Relaxed structures: Ga2Te5

Sheets with different numbers of (001) layers were taken from layered Ga2Te5, stacked as in the bulk. Each sheet stands free in vacuum, and its atoms and in-plane lattice relaxed.

Ga2Te5 (Cmc21), relaxed in rVV10 (our DFT code):
{"group": "Cmc2_1", "cell": {"a": 4.269, "b": 16.199, "c": 13.492}, "sites": [["Ga", "4a", 0, 0.0043, 0.9909], ["Ga", "4a", 0, 0.3874, 0.6541], ["Te", "4a", 0, 0.0124, 0.1948], ["Te", "4a", 0, 0.1476, 0.4221], ["Te", "4a", 0, 0.2377, 0.7316], ["Te", "4a", 0, 0.3083, 0.0782], ["Te", "4a", 0, 0.3954, 0.4497]]}

A sheet of Ga2Te5 (Cmc21), 1 layer, relaxed in HSE06+D3 (VASP):
7
Lattice="4.1486 0 0 -2.0743 8.0973 0 0 0 17.1761" pbc="T T F"
Te 0 2.329 6.542
Te 0 6.465 6.926
Ga 2.074 8.052 7.506
Te 2.074 3.106 8.556
Ga 0 6.258 9.606
Te 2.074 7.845 10.186
Te 0 3.884 10.57

A sheet of Ga2Te5 (Cmc21), 1 layer, relaxed in rVV10 (our DFT code):
7
Lattice="4.2462 0 0 -2.1231 8.0828 0 0 0 17.1761" pbc="T T F"
Te 0 2.359 6.471
Te 0 6.389 6.913
Ga 2.123 8.014 7.451
Te 2.123 3.101 8.556
Ga 0 6.271 9.661
Te 2.123 7.896 10.199
Te 0 3.843 10.641

A sheet of Ga2Te5 (Cmc21), 1 layer, relaxed in r2SCAN+D3(BJ) (our DFT code):
7
Lattice="4.1635 0 0 -2.0818 8.0606 0 0 0 17.1761" pbc="T T F"
Te 0 2.309 6.519
Te 0 6.421 6.929
Ga 2.082 8.003 7.501
Te 2.082 3.092 8.556
Ga 0 6.242 9.611
Te 2.082 7.824 10.183
Te 0 3.875 10.593

A sheet of Ga2Te5 (Cmc21), 2 layers, relaxed in HSE06+D3 (VASP):
14
Lattice="4.1482 0 0 -2.0741 8.0968 0 0 0 23.9216" pbc="T T F"
Te 0 2.338 6.468
Te 0 6.475 6.891
Ga 2.074 8.07 7.451
Te 2.074 3.113 8.487
Ga 0 6.266 9.567
Te 2.074 7.861 10.133
Te 0 3.876 10.507
Te 2.074 5.75 13.365
Te 2.074 1.632 13.707
Ga 0 0.048 14.296
Te 0 4.979 15.381
Ga 2.074 1.829 16.388
Te 0 0.248 16.977
Te 2.074 4.192 17.386

A sheet of Ga2Te5 (Cmc21), 2 layers, relaxed in rVV10 (our DFT code):
14
Lattice="4.255 0 0 -2.1275 8.0889 0 0 0 23.9216" pbc="T T F"
Te 0 2.37 6.444
Te 0 6.405 6.92
Ga 2.127 8.038 7.438
Te 2.127 3.106 8.538
Ga 0 6.277 9.662
Te 2.127 7.915 10.193
Te 0 3.829 10.633
Te 2.127 5.699 13.269
Te 2.127 1.696 13.619
Ga 0 0.076 14.185
Te 0 4.981 15.36
Ga 2.127 1.812 16.379
Te 0 0.2 16.935
Te 2.127 4.216 17.428

A sheet of Ga2Te5 (Cmc21), 2 layers, relaxed in r2SCAN+D3(BJ) (our DFT code):
14
Lattice="4.1647 0 0 -2.0824 8.0508 0 0 0 23.9216" pbc="T T F"
Te 0 2.315 6.478
Te 0 6.419 6.941
Ga 2.082 8.011 7.484
Te 2.082 3.093 8.522
Ga 0 6.242 9.62
Te 2.082 7.84 10.169
Te 0 3.852 10.568
Te 2.082 5.718 13.319
Te 2.082 1.644 13.655
Ga 0 0.066 14.242
Te 0 4.953 15.357
Ga 2.082 1.81 16.343
Te 0 0.237 16.924
Te 2.082 4.156 17.381
